Relaxed structures: Im-3m W(110) on Pm-3m ZrRu(110)

2 cells of W(110) on 1 of ZrRu(110), with [001] along [001]; the film is strained by +3.0% and +3.0% in the plane and −2.1% along its normal. The learned potential PET-MAD placed the film on the substrate, for up to three pairs of terminations. DFT then relaxed up to 6 Å on each side of the interface, with the rest of the substrate held and the rest of the film rigid, and the same atoms of each slab alone.

The slab of Pm-3m ZrRu(110) alone (5 Ru and 5 Zr atoms), relaxed in r2SCAN+rVV10:
10
Lattice="3.2541 0 0 0 4.602 0 0 0 22.4" pbc="T T F"
Zr 0.007 0 6.544
Ru 1.634 2.298 6.793
Zr 0.006 2.301 8.86
Ru 1.627 4.6 8.879
Zr 0 0 11.199
Ru 1.627 2.301 11.199
Ru 1.627 0 13.489
Zr 3.254 2.301 13.51
Ru 1.63 2.297 15.604
Zr 0.005 0.001 15.811

The strained slab of Im-3m W(110) alone (12 W atoms), relaxed in r2SCAN+rVV10:
12
Lattice="3.2541 0 0 0 4.602 0 0 0 24" pbc="T T F"
W 1.624 0.003 6.641
W 3.251 2.304 6.641
W 3.25 0.002 8.724
W 1.623 2.303 8.724
W 1.622 0.003 10.917
W 3.249 2.304 10.917
W 3.249 0.003 13.094
W 1.622 2.304 13.094
W 1.624 0 15.281
W 3.251 2.301 15.281
W 1.629 2.298 17.373
W 0.002 4.599 17.373
